Relaxed structures: amorphous Si90Al10 oxynitride with 33% N

A learned potential made each cell by melting and quenching, and DFT then relaxed it at 0 K.

A cell of the glass, with its volume free (Al4N20O42Si33), relaxed in r2SCAN+rVV10:
99
Lattice="10.7755 0 0 0 10.7755 0 0 0 10.7755" pbc="T T T"
Al 4.109 7.55 0.351
Si 8.015 10.044 0.387
Si 4.322 2.364 0.678
O 2.551 7.057 0.693
N 10.58 7.795 0.732
N 7.815 0.946 0.764
Si 1.05 6.587 0.779
Si 9.144 1.987 0.997
O 2.729 2.301 1.146
Si 7.811 4.944 1.371
O 8.553 6.368 1.532
O 5.154 7.852 1.696
N 8.762 3.553 1.762
O 5.354 10.484 1.762
O 10.25 1.136 1.879
O 5.395 2.334 1.861
Si 9.35 7.758 1.923
N 8.446 9.247 1.931
Al 6.546 1.076 2.135
O 0.543 3.409 2.329
O 0.971 5.949 2.277
O 6.553 5.064 2.386
Si 1.947 2.652 2.528
Si 4.856 9.157 2.568
O 3.24 9.218 2.988
Si 9.895 3.647 3.123
O 2.902 3.718 3.248
O 10.086 7.576 3.374
Si 10.676 1.058 3.465
Si 8.527 10.082 3.493
N 1.615 1.335 3.624
N 7.561 0.775 3.655
Si 0.218 6.271 3.684
Si 6.509 4.669 3.941
O 9.948 5.053 3.903
O 10.087 10.42 3.956
O 5.316 9.346 4.134
N 9.771 2.318 4.219
O 5.33 3.634 4.161
O 7.744 3.71 4.358
Si 3.801 3.703 4.559
O 8.179 8.948 4.597
Si 3.706 9.227 4.574
Si 8.103 2.097 4.656
N 6.216 6.046 4.901
O 1.125 6.403 5.026
Si 2.377 1.132 5.17
O 3.656 7.759 5.234
N 3.532 5.181 5.342
O 2.975 10.393 5.398
N 3.657 2.281 5.482
Si 4.616 6.455 5.462
O 1.371 4.016 6.129
Si 2.016 5.499 6.075
Si 8.053 8.979 6.191
O 1.258 1.425 6.329
N 7.492 1.977 6.285
O 6.727 9.921 6.392
Si 6.793 6.252 6.528
N 8.011 7.405 6.778
Si 6.698 0.605 7.069
Si 4.396 2.403 7.071
N 5.202 6.601 7.071
O 9.235 9.648 7.101
Si 1.484 2.799 7.203
N 7.788 5.066 7.297
O 5.124 0.953 7.351
Si 7.362 3.393 7.38
O 5.663 3.45 7.482
O 10.56 6.017 7.595
N 2.415 6.055 7.703
Si 8.961 6.369 7.79
N 2.992 2.601 8.041
Si 3.976 6.793 8.198
O 3.492 8.357 8.195
O 10.029 0.954 8.296
O 0.321 3.196 8.259
O 7.496 0.37 8.467
Si 9.006 10.513 8.46
O 8.347 3.005 8.622
Si 1.013 6.419 8.656
Si 9.84 2.425 8.903
O 2.117 10.626 8.947
N 0.955 8.146 9.093
Al 3.097 1.222 9.188
O 9.133 7.12 9.248
Si 2.436 9.086 9.196
N 4.697 6.406 9.751
Si 10.165 8.261 9.928
N 9.258 9.71 9.949
O 0.845 5.695 10.138
N 4.484 1.173 10.282
Si 5.427 5.046 10.323
O 10.015 2.405 10.481
O 3.67 9.179 10.472
O 6.618 9.509 10.504
O 4.488 3.859 10.722
O 6.978 4.918 10.684
Al 5.1 10.319 10.715

A cell of the glass, with its volume free (Al3N21O41Si34), relaxed in r2SCAN+rVV10:
99
Lattice="10.7516 0 0 0 10.7516 0 0 0 10.7516" pbc="T T T"
Si 0.402 2.609 0.003
O 0.388 6.192 0.209
Si 9.502 6.21 0.178
O 8.831 7.663 0.192
O 7.683 2.794 0.624
Si 3.639 9.75 0.793
Si 8.585 9.112 0.878
Al 6.465 0.341 0.99
O 3.714 8.14 1.025
O 2.486 4.625 1.076
O 8.903 5.259 1.341
O 5.025 10.209 1.361
O 2.203 10.171 1.536
N 0.205 3.231 1.616
O 10.077 9.302 1.596
O 7.519 8.874 2.067
Si 7.175 2.754 2.18
Si 9.591 4.135 2.26
O 6.053 3.857 2.402
Si 3.021 5.161 2.54
N 4.563 5.927 2.523
Si 3.772 7.404 2.46
N 6.801 1.176 2.586
N 2.192 6.673 2.714
Si 1.401 10.433 2.871
O 8.509 3.219 2.983
O 9.96 7.11 3.006
Si 10.152 8.681 3.082
O 10.687 0.349 3.212
Si 0.935 3.565 3.21
Al 6.012 5.306 3.337
N 10.538 4.745 3.547
O 1.063 8.911 3.513
N 2.515 3.993 3.741
Al 7.49 8.802 3.808
O 2.347 0.4 3.937
Si 2.063 7.593 4.1
N 3.726 8.222 4.062
Si 6.699 0.785 4.23
O 0.606 2.458 4.322
Si 10.299 6.188 4.318
N 9.206 9.267 4.326
N 6.566 7.309 4.526
N 6.168 9.931 4.466
Si 9.648 0.124 4.594
O 8.292 0.953 4.814
N 6.716 4.728 4.913
Si 5.278 8.541 4.896
Si 1.407 1.239 4.973
O 5.917 1.97 5.074
N 0.925 6.871 5.154
O 9.007 6.305 5.276
Si 2.769 3.614 5.507
O 4.298 4.02 5.649
Si 7.399 6.118 5.583
Si 5.856 3.48 5.652
N 0.122 0.466 5.815
N 2.593 1.928 5.948
O 5.095 8.402 6.5
O 1.796 4.215 6.71
Si 1.005 6.919 6.865
O 3.35 10.211 7.013
O 6.24 3.536 7.215
O 2.588 6.698 7.158
Si 2.984 1.014 7.273
O 0.68 8.473 7.34
Si 10.652 1.079 7.393
N 7.539 5.955 7.358
O 10.524 2.704 7.498
N 10.661 5.738 7.573
Si 4.504 9.251 7.724
Si 0.594 4.115 7.876
Si 6.316 4.896 8.104
O 4.891 5.692 8.119
Si 9.071 6.326 8.128
O 1.495 0.805 8.171
N 9.648 10.736 8.241
O 3.973 1.71 8.316
Si 3.591 6.586 8.436
O 9.264 7.961 8.403
Si 10.399 9.143 8.418
O 5.482 10.295 8.494
O 4.018 8.113 8.769
O 7.749 1.832 8.938
Si 4.695 0.691 9.405
O 8.967 5.555 9.549
Si 8.773 0.745 9.598
N 0.935 3.886 9.617
O 6.515 4.209 9.561
O 2.702 6.001 9.641
O 0.67 9.582 9.698
Si 1.701 0.107 9.796
Si 6.812 2.667 10.006
N 3.342 10.475 10.014
O 9.885 1.78 10.227
N 5.629 1.535 10.473
Si 1.634 5.203 10.544
O 1.498 1.399 10.742
N 8.047 10.447 10.74

A cell of the glass, with its volume free (Al4N20O42Si33), relaxed in r2SCAN+rVV10:
99
Lattice="10.6761 0 0 0 10.6761 0 0 0 10.6761" pbc="T T T"
Si 8.428 3.728 0.021
O 6.972 8.916 0.146
O 5.237 4.675 0.376
Si 3.054 9.129 0.369
N 0.639 1.37 0.524
O 8.545 0.137 0.597
Si 8.463 9.176 0.631
O 5.355 0.479 0.691
O 7.868 5.059 0.76
O 8.889 2.744 1.203
O 0.882 3.916 1.246
N 0.576 6.651 1.224
Si 6.385 5.325 1.366
O 6.251 6.918 1.447
Si 8.3 1.338 1.639
Si 4.295 4.169 1.628
N 3.883 2.532 1.693
Si 1.343 5.305 1.909
Si 5.201 1.415 1.996
N 3.066 5.252 1.979
Al 1.238 8.211 2.074
N 2.951 8.844 2.085
O 6.835 1.621 2.25
Al 0.51 0.805 2.266
N 8.347 8.591 2.259
O 0.107 9.656 2.329
Si 6.808 7.845 2.651
N 5.699 4.549 2.776
O 9.39 1.014 2.854
O 5.524 8.701 3.163
Si 3.11 2.146 3.322
Si 9.678 8.82 3.329
N 4.562 1.058 3.524
Si 3.908 8.447 3.476
N 1.56 1.442 3.631
Si 3.024 5.31 3.74
N 1.267 5.402 3.685
O 0.288 7.784 3.687
O 7.21 6.754 3.761
O 3.188 3.635 4.041
O 3.549 6.901 3.961
Al 8.78 0.482 4.382
Si 5.848 4.355 4.477
Si 0.353 6.402 4.653
O 3.544 9.348 4.799
N 9.083 9.394 4.752
Si 5.61 1.309 4.864
O 9.468 6.151 4.881
O 5.648 2.892 5.042
N 7.204 0.843 5.068
Si 7.894 6.333 5.15
O 4.604 5.088 5.321
Al 0.894 1.285 5.438
N 7.277 4.775 5.395
O 9.613 1.402 5.704
O 0.964 10.32 6.039
O 4.747 0.771 6.105
O 0.977 6.617 6.13
Si 4.173 9.948 6.183
N 7.486 7.535 6.289
Si 8.613 8.901 6.332
Si 8.083 1.106 6.535
O 1.807 2.24 6.558
O 5.396 8.994 6.563
Si 7.46 4.108 6.964
Si 4.554 4.992 7.015
O 9.831 8.234 7.125
O 4.763 6.585 7.216
Si 5.992 7.642 7.151
O 8.213 10.264 7.182
O 3.184 10.157 7.424
N 7.533 2.404 7.45
O 0.546 4.248 7.542
O 3.179 4.328 7.53
Si 0.448 7.369 7.485
Si 1.587 9.966 7.464
Si 1.88 3.317 7.735
O 8.691 4.943 7.689
N 5.908 4.234 7.762
O 1.572 8.403 7.912
Si 10.117 4.883 8.522
Si 6.257 2.799 8.638
O 0.907 0.145 8.662
O 6.394 7.719 8.716
N 0.105 6.46 8.929
O 4.948 1.96 9.097
O 5.508 10.162 9.055
N 1.758 2.651 9.347
Si 5.782 8.737 9.779
Si 4.652 0.57 9.896
Si 1.64 0.959 9.867
N 9.897 3.864 9.864
O 7.171 3.01 9.972
N 3.06 0.057 10.294
Si 0.267 7.404 10.402
O 4.35 8.336 10.452
O 9.639 8.418 10.495
Si 0.583 3.007 10.616
O 1.534 8.543 10.636

A cell of the glass, with its volume free (Al4N20O42Si33), relaxed in r2SCAN+rVV10:
99
Lattice="10.5401 0 0 0 10.5401 0 0 0 10.5401" pbc="T T T"
N 7.626 2.982 0.027
Si 7.438 4.641 0.022
O 7.268 0.625 0.098
O 2.491 1.108 0.232
O 10.527 8.431 0.485
Si 3.848 1.847 0.638
O 8.848 5.286 0.641
Si 1.533 7.77 0.593
N 5.157 9.475 0.57
N 0.915 4.111 0.935
O 6.11 4.985 0.874
Si 5.116 6.274 0.887
Si 9.06 8.033 0.911
Al 8.29 1.677 1.126
O 3.616 5.918 1.229
N 3.552 3.254 1.587
Si 9.935 4.513 1.625
N 4.855 1.251 1.941
O 5.826 7.252 2.008
N 9.234 0.462 2.145
O 9.339 2.985 2.089
Si 1.985 3.48 2.206
Si 4.697 10.164 2.248
N 1.835 7.51 2.279
N 8.891 7.949 2.593
Si 4.681 2.691 2.811
Al 2.897 6.073 2.815
Si 10.116 1.734 2.935
N 1.26 1.971 2.856
O 9.825 5.412 2.969
N 3.093 10.009 3.009
Si 9.456 9.585 3.193
O 6.204 3.116 3.287
O 2.001 4.667 3.294
Si 1.975 8.714 3.427
O 5.874 9.902 3.359
N 7.17 5.57 3.642
Si 8.691 6.408 3.614
Si 5.836 6.705 3.553
N 0.611 9.799 3.6
Si 1.884 0.576 3.703
O 4.32 6.284 3.832
O 3.755 2.873 4.135
O 9.622 1.742 4.469
Si 6.684 4.157 4.484
N 8.374 9.777 4.542
O 6.455 7.779 4.579
Si 6.675 9.366 4.66
O 2.406 8.153 4.926
O 9.023 6.707 5.166
O 2.121 0.842 5.3
Si 8.981 0.574 5.419
O 5.363 4.449 5.361
Si 3.947 3.709 5.532
O 7.661 3.6 5.649
O 7.651 1.119 6.096
O 2.914 4.828 6.139
O 5.928 9.701 6.105
O 0.729 6.742 6.254
O 10.078 4.557 6.422
Si 1.886 7.807 6.425
O 10.161 0.295 6.458
Si 9.827 6.139 6.459
N 3.806 2.488 6.644
Si 2.374 1.603 6.722
Si 7.635 2.521 6.9
O 1.092 2.511 7.134
O 1.259 9.045 7.246
O 2.953 7.066 7.398
Si 10.407 3.46 7.562
Si 3.273 5.487 7.59
Si 5.859 9.071 7.588
O 9.03 2.64 7.727
Si 10.486 9.89 7.713
O 4.882 5.374 7.803
N 6.706 7.58 7.76
O 9.191 6.577 7.912
O 9.095 9.082 7.88
N 6.415 2.308 8.011
O 2.897 0.735 8.059
Al 4.581 1.875 8.093
O 4.412 9.039 8.333
Si 8.277 7.825 8.436
Si 5.903 6.313 8.611
O 6.621 9.992 8.703
O 2.61 4.776 8.919
O 0.135 4.232 8.966
O 0.377 0.087 9.058
O 7.141 5.379 9.143
Al 2.054 10.526 9.526
Si 6.532 2.054 9.673
N 4.863 1.97 9.871
Si 1.295 4.862 9.917
N 5.052 7.041 9.91
Si 4.186 8.546 9.921
N 7.933 8.302 10.234
N 2.549 8.805 10.235
O 1.16 6.429 10.268
Si 6.699 9.642 10.307
